Relaxed structures from a DFT study of H2S adsorbed on bare α-quartz SiO2(0001), closed by siloxane bridges

They can include metastable forms and reference structures, such as a clean host or a free molecule. Learned potentials proposed many of the starting structures, and made any amorphous part.

A slab (H16O77SSi35), relaxed in r2SCAN+rVV10 with the first 56 atoms held:
129
Lattice="12.8783 0 0 -6.4392 11.153 0 0 0 25" pbc="T T F"
O 4.898 0.035 5
H 0.004 0.703 5.009
O 0.299 1.628 5
H 8.283 2.296 5.009
O 8.578 3.221 5
H 3.683 3.89 5.009
O 3.978 4.815 5
H -0.916 5.483 5.009
O -0.621 6.408 5
H 7.363 7.076 5.009
O 7.658 8.001 5
H 2.764 8.669 5.009
O 3.058 9.595 5
H -1.836 10.263 5.009
H 6.634 0.006 5.192
H 2.035 1.599 5.192
H 10.314 3.192 5.192
H 5.714 4.786 5.192
H 1.115 6.379 5.192
H -3.485 7.972 5.192
H 4.794 9.565 5.192
O 7.541 0.274 5.441
O 2.942 1.867 5.441
O -1.658 3.46 5.441
O 6.621 5.053 5.441
O 2.022 6.647 5.441
O -2.578 8.24 5.441
O 5.701 9.833 5.441
Si 4.106 0.968 6.098
Si -0.493 2.562 6.098
Si 7.786 4.155 6.098
Si 3.187 5.748 6.098
Si -1.413 7.341 6.098
Si 6.866 8.935 6.098
Si 2.267 10.528 6.098
O 9.677 0.513 6.697
O 5.077 2.107 6.697
O 0.478 3.7 6.697
O 8.757 5.293 6.697
O 4.157 6.887 6.697
O -0.442 8.48 6.697
O -5.042 10.073 6.697
O -0.869 1.538 7.291
O 7.41 3.131 7.291
O 2.81 4.724 7.291
O -1.789 6.317 7.291
O 6.49 7.911 7.291
O 1.891 9.504 7.291
O -2.709 11.097 7.291
Si 10.744 0.739 7.89
Si 6.144 2.333 7.89
Si 1.545 3.926 7.89
Si -3.054 5.519 7.89
Si 5.224 7.113 7.89
Si 0.625 8.706 7.89
Si -3.974 10.299 7.89
O 6.543 0.88 8.458
O 1.946 2.474 8.456
O 10.223 4.066 8.457
O 5.623 5.66 8.457
O 1.026 7.253 8.454
O -3.574 8.847 8.457
O 4.705 10.44 8.457
O 10.153 1.574 9.134
O 5.553 3.168 9.134
O 0.954 4.761 9.134
O -3.644 6.354 9.134
O 4.633 7.947 9.134
O 0.036 9.54 9.135
O -4.565 11.134 9.133
Si 1.862 1.481 9.717
Si 10.14 3.074 9.719
Si 5.541 4.668 9.719
Si 0.942 6.262 9.716
Si -3.658 7.854 9.719
Si 4.622 9.448 9.718
Si 0.022 11.041 9.719
O 7.704 0.243 10.69
O 0.549 1.586 10.665
O 3.106 1.835 10.688
O 8.828 3.18 10.668
O -1.495 3.43 10.69
O 4.228 4.773 10.669
O 6.783 5.024 10.69
O -0.369 6.372 10.666
O 2.186 6.617 10.686
O 7.909 7.959 10.668
O -2.414 8.209 10.689
O 3.309 9.554 10.668
O 5.865 9.801 10.689
O -1.29 11.145 10.669
Si 7.831 0.32 12.305
Si 0.504 1.431 12.289
Si 3.232 1.909 12.303
Si 8.786 3.027 12.294
Si -1.368 3.503 12.306
Si 4.188 4.618 12.294
Si 6.911 5.098 12.305
Si -0.414 6.213 12.29
Si 2.312 6.695 12.3
Si 7.866 7.806 12.294
Si -2.288 8.284 12.305
Si 3.268 9.402 12.293
Si 5.992 9.877 12.304
Si -1.333 10.992 12.294
O 8.862 1.476 12.708
O 4.261 3.068 12.708
O -0.332 4.66 12.699
O 7.942 6.255 12.708
O 3.343 7.849 12.707
O -1.256 9.44 12.708
O -5.853 11.034 12.704
O -0.843 2.085 12.85
O 3.758 0.493 12.854
O 6.376 0.598 12.934
O 1.775 2.194 12.926
O 7.438 3.682 12.854
O 10.056 3.787 12.934
O 2.838 5.276 12.854
O 5.456 5.379 12.935
O -1.759 6.867 12.854
O 0.859 6.965 12.936
O 6.519 8.461 12.855
O -3.741 8.564 12.935
O 1.92 10.056 12.855
O 4.539 10.158 12.934
H 1.542 4.293 14.742
S 1.339 3.506 15.808
H 1.256 4.553 16.642

A slab (H16O77SSi35), relaxed in r2SCAN+rVV10 with the first 56 atoms held:
129
Lattice="12.8783 0 0 -6.4392 11.153 0 0 0 25" pbc="T T F"
O 4.898 0.035 5
H 0.004 0.703 5.009
O 0.299 1.628 5
H 8.283 2.296 5.009
O 8.578 3.221 5
H 3.683 3.89 5.009
O 3.978 4.815 5
H -0.916 5.483 5.009
O -0.621 6.408 5
H 7.363 7.076 5.009
O 7.658 8.001 5
H 2.764 8.669 5.009
O 3.058 9.595 5
H -1.836 10.263 5.009
H 6.634 0.006 5.192
H 2.035 1.599 5.192
H 10.314 3.192 5.192
H 5.714 4.786 5.192
H 1.115 6.379 5.192
H -3.485 7.972 5.192
H 4.794 9.565 5.192
O 7.541 0.274 5.441
O 2.942 1.867 5.441
O -1.658 3.46 5.441
O 6.621 5.053 5.441
O 2.022 6.647 5.441
O -2.578 8.24 5.441
O 5.701 9.833 5.441
Si 4.106 0.968 6.098
Si -0.493 2.562 6.098
Si 7.786 4.155 6.098
Si 3.187 5.748 6.098
Si -1.413 7.341 6.098
Si 6.866 8.935 6.098
Si 2.267 10.528 6.098
O 9.677 0.513 6.697
O 5.077 2.107 6.697
O 0.478 3.7 6.697
O 8.757 5.293 6.697
O 4.157 6.887 6.697
O -0.442 8.48 6.697
O -5.042 10.073 6.697
O -0.869 1.538 7.291
O 7.41 3.131 7.291
O 2.81 4.724 7.291
O -1.789 6.317 7.291
O 6.49 7.911 7.291
O 1.891 9.504 7.291
O -2.709 11.097 7.291
Si 10.744 0.739 7.89
Si 6.144 2.333 7.89
Si 1.545 3.926 7.89
Si -3.054 5.519 7.89
Si 5.224 7.113 7.89
Si 0.625 8.706 7.89
Si -3.974 10.299 7.89
O 6.543 0.881 8.457
O 1.946 2.474 8.458
O 10.223 4.066 8.457
O 5.624 5.661 8.458
O 1.024 7.253 8.457
O -3.575 8.846 8.457
O 4.709 10.44 8.453
O 10.154 1.573 9.135
O 5.554 3.168 9.134
O 0.949 4.76 9.131
O -3.644 6.354 9.134
O 4.634 7.948 9.134
O 0.035 9.541 9.134
O -4.564 11.134 9.134
Si 1.863 1.481 9.719
Si 10.141 3.074 9.719
Si 5.542 4.668 9.719
Si 0.938 6.259 9.718
Si -3.657 7.854 9.719
Si 4.623 9.45 9.715
Si 0.021 11.041 9.719
O 7.704 0.244 10.69
O 0.551 1.585 10.669
O 3.106 1.837 10.69
O 8.829 3.178 10.668
O -1.494 3.428 10.689
O 4.231 4.774 10.67
O 6.785 5.023 10.69
O -0.374 6.367 10.667
O 2.183 6.607 10.687
O 7.909 7.957 10.669
O -2.414 8.211 10.69
O 3.31 9.565 10.662
O 5.866 9.804 10.688
O -1.29 11.146 10.669
Si 7.831 0.318 12.305
Si 0.508 1.434 12.294
Si 3.233 1.911 12.305
Si 8.787 3.025 12.294
Si -1.367 3.506 12.305
Si 4.186 4.619 12.294
Si 6.914 5.096 12.304
Si -0.413 6.214 12.293
Si 2.311 6.689 12.303
Si 7.868 7.806 12.294
Si -2.287 8.285 12.305
Si 3.266 9.401 12.286
Si 5.992 9.878 12.302
Si -1.332 10.993 12.294
O 8.864 1.473 12.708
O 4.265 3.068 12.708
O -0.335 4.662 12.706
O 7.942 6.255 12.71
O 3.35 7.846 12.684
O -1.255 9.441 12.708
O -5.857 11.034 12.709
O 3.76 0.495 12.855
O 6.378 0.598 12.935
O -0.839 2.089 12.855
O 1.779 2.191 12.935
O 7.439 3.68 12.854
O 10.057 3.784 12.934
O 2.842 5.276 12.857
O 5.459 5.379 12.935
O -1.761 6.868 12.854
O 0.858 6.974 12.931
O 6.517 8.459 12.851
O -3.742 8.566 12.934
O 1.921 10.053 12.852
O 4.538 10.151 12.937
H 5.064 7.114 14.698
H 4.677 8.767 15.608
S 4.738 7.471 15.95

A slab (H16O77SSi35), relaxed in r2SCAN+rVV10 with the first 56 atoms held:
129
Lattice="12.8783 0 0 -6.4392 11.153 0 0 0 25" pbc="T T F"
O 4.898 0.035 5
H 0.004 0.703 5.009
O 0.299 1.628 5
H 8.283 2.296 5.009
O 8.578 3.221 5
H 3.683 3.89 5.009
O 3.978 4.815 5
H -0.916 5.483 5.009
O -0.621 6.408 5
H 7.363 7.076 5.009
O 7.658 8.001 5
H 2.764 8.669 5.009
O 3.058 9.595 5
H -1.836 10.263 5.009
H 6.634 0.006 5.192
H 2.035 1.599 5.192
H 10.314 3.192 5.192
H 5.714 4.786 5.192
H 1.115 6.379 5.192
H -3.485 7.972 5.192
H 4.794 9.565 5.192
O 7.541 0.274 5.441
O 2.942 1.867 5.441
O -1.658 3.46 5.441
O 6.621 5.053 5.441
O 2.022 6.647 5.441
O -2.578 8.24 5.441
O 5.701 9.833 5.441
Si 4.106 0.968 6.098
Si -0.493 2.562 6.098
Si 7.786 4.155 6.098
Si 3.187 5.748 6.098
Si -1.413 7.341 6.098
Si 6.866 8.935 6.098
Si 2.267 10.528 6.098
O 9.677 0.513 6.697
O 5.077 2.107 6.697
O 0.478 3.7 6.697
O 8.757 5.293 6.697
O 4.157 6.887 6.697
O -0.442 8.48 6.697
O -5.042 10.073 6.697
O -0.869 1.538 7.291
O 7.41 3.131 7.291
O 2.81 4.724 7.291
O -1.789 6.317 7.291
O 6.49 7.911 7.291
O 1.891 9.504 7.291
O -2.709 11.097 7.291
Si 10.744 0.739 7.89
Si 6.144 2.333 7.89
Si 1.545 3.926 7.89
Si -3.054 5.519 7.89
Si 5.224 7.113 7.89
Si 0.625 8.706 7.89
Si -3.974 10.299 7.89
O 6.544 0.881 8.458
O 1.944 2.474 8.457
O 10.223 4.066 8.457
O 5.628 5.66 8.453
O 1.024 7.254 8.457
O -3.573 8.847 8.458
O 4.704 10.439 8.457
O 10.154 1.574 9.134
O 5.554 3.169 9.134
O 0.955 4.761 9.134
O -3.644 6.354 9.134
O 4.634 7.946 9.135
O 0.035 9.541 9.134
O -4.569 11.133 9.131
Si 1.858 1.479 9.718
Si 10.141 3.074 9.719
Si 5.543 4.67 9.715
Si 0.941 6.261 9.719
Si -3.656 7.854 9.719
Si 4.622 9.447 9.719
Si 0.023 11.041 9.719
O 7.705 0.243 10.69
O 0.546 1.586 10.667
O 3.103 1.827 10.688
O 8.828 3.178 10.669
O -1.495 3.431 10.69
O 4.23 4.785 10.662
O 6.785 5.024 10.688
O -0.371 6.366 10.669
O 2.184 6.618 10.689
O 7.91 7.958 10.669
O -2.413 8.21 10.69
O 3.309 9.552 10.669
O 5.865 9.802 10.69
O -1.288 11.147 10.67
Si 7.834 0.316 12.304
Si 0.507 1.434 12.293
Si 3.23 1.909 12.303
Si 8.788 3.026 12.294
Si -1.368 3.505 12.306
Si 4.185 4.621 12.285
Si 6.911 5.098 12.302
Si -0.413 6.213 12.294
Si 2.311 6.691 12.305
Si 7.867 7.807 12.294
Si -2.287 8.284 12.306
Si 3.268 9.398 12.294
Si 5.992 9.879 12.305
Si -1.334 10.992 12.294
O 8.861 1.475 12.711
O 4.27 3.067 12.684
O -0.336 4.661 12.708
O 7.941 6.254 12.709
O 3.344 7.846 12.709
O -1.254 9.441 12.708
O -5.855 11.035 12.707
O 3.762 0.496 12.857
O 6.378 0.599 12.935
O -0.841 2.088 12.854
O 1.778 2.195 12.931
O 7.437 3.679 12.851
O 10.056 3.786 12.934
O 2.84 5.273 12.852
O 5.457 5.371 12.937
O -1.76 6.868 12.855
O 0.858 6.971 12.935
O 6.52 8.462 12.855
O -3.741 8.564 12.935
O 1.92 10.053 12.854
O 4.538 10.157 12.934
H 5.983 2.339 14.686
H 5.528 3.937 15.662
S 5.623 2.629 15.946

A slab (H16O77SSi35), relaxed in r2SCAN+rVV10 with the first 56 atoms held:
129
Lattice="12.8783 0 0 -6.4392 11.153 0 0 0 25" pbc="T T F"
O 4.898 0.035 5
H 0.004 0.703 5.009
O 0.299 1.628 5
H 8.283 2.296 5.009
O 8.578 3.221 5
H 3.683 3.89 5.009
O 3.978 4.815 5
H -0.916 5.483 5.009
O -0.621 6.408 5
H 7.363 7.076 5.009
O 7.658 8.001 5
H 2.764 8.669 5.009
O 3.058 9.595 5
H -1.836 10.263 5.009
H 6.634 0.006 5.192
H 2.035 1.599 5.192
H 10.314 3.192 5.192
H 5.714 4.786 5.192
H 1.115 6.379 5.192
H -3.485 7.972 5.192
H 4.794 9.565 5.192
O 7.541 0.274 5.441
O 2.942 1.867 5.441
O -1.658 3.46 5.441
O 6.621 5.053 5.441
O 2.022 6.647 5.441
O -2.578 8.24 5.441
O 5.701 9.833 5.441
Si 4.106 0.968 6.098
Si -0.493 2.562 6.098
Si 7.786 4.155 6.098
Si 3.187 5.748 6.098
Si -1.413 7.341 6.098
Si 6.866 8.935 6.098
Si 2.267 10.528 6.098
O 9.677 0.513 6.697
O 5.077 2.107 6.697
O 0.478 3.7 6.697
O 8.757 5.293 6.697
O 4.157 6.887 6.697
O -0.442 8.48 6.697
O -5.042 10.073 6.697
O -0.869 1.538 7.291
O 7.41 3.131 7.291
O 2.81 4.724 7.291
O -1.789 6.317 7.291
O 6.49 7.911 7.291
O 1.891 9.504 7.291
O -2.709 11.097 7.291
Si 10.744 0.739 7.89
Si 6.144 2.333 7.89
Si 1.545 3.926 7.89
Si -3.054 5.519 7.89
Si 5.224 7.113 7.89
Si 0.625 8.706 7.89
Si -3.974 10.299 7.89
O 6.543 0.88 8.457
O 1.946 2.474 8.456
O 10.223 4.066 8.457
O 5.623 5.66 8.457
O 1.026 7.253 8.454
O -3.575 8.846 8.457
O 4.705 10.44 8.456
O 10.153 1.574 9.134
O 5.553 3.168 9.134
O 0.954 4.761 9.134
O -3.644 6.354 9.134
O 4.633 7.947 9.134
O 0.036 9.54 9.135
O -4.565 11.134 9.133
Si 1.862 1.481 9.717
Si 10.14 3.074 9.719
Si 5.541 4.668 9.719
Si 0.942 6.262 9.716
Si -3.658 7.854 9.719
Si 4.622 9.448 9.718
Si 0.022 11.041 9.719
O 7.705 0.243 10.689
O 0.549 1.586 10.664
O 3.106 1.835 10.687
O 8.828 3.18 10.668
O -1.495 3.43 10.689
O 4.228 4.773 10.669
O 6.783 5.024 10.69
O -0.369 6.372 10.665
O 2.186 6.617 10.686
O 7.909 7.959 10.668
O -2.414 8.21 10.689
O 3.309 9.554 10.668
O 5.865 9.802 10.689
O -1.29 11.145 10.668
Si 7.831 0.32 12.305
Si 0.504 1.431 12.289
Si 3.232 1.909 12.303
Si 8.786 3.028 12.294
Si -1.369 3.504 12.306
Si 4.188 4.619 12.294
Si 6.911 5.098 12.305
Si -0.414 6.213 12.289
Si 2.312 6.695 12.3
Si 7.866 7.806 12.293
Si -2.288 8.285 12.304
Si 3.267 9.402 12.293
Si 5.992 9.877 12.304
Si -1.333 10.992 12.294
O 8.862 1.476 12.708
O 4.26 3.068 12.708
O -0.332 4.661 12.698
O 7.942 6.255 12.708
O 3.343 7.849 12.706
O -1.256 9.44 12.708
O -5.853 11.034 12.704
O -0.843 2.085 12.85
O 3.758 0.493 12.853
O 6.376 0.598 12.934
O 1.776 2.194 12.926
O 7.438 3.682 12.854
O 10.057 3.788 12.934
O 2.838 5.276 12.853
O 5.456 5.379 12.935
O -1.759 6.867 12.853
O 0.859 6.965 12.936
O 6.519 8.461 12.854
O -3.742 8.564 12.934
O 1.92 10.056 12.854
O 4.539 10.159 12.934
H 1.524 4.28 14.737
S 1.32 3.497 15.806
H 1.221 4.548 16.633
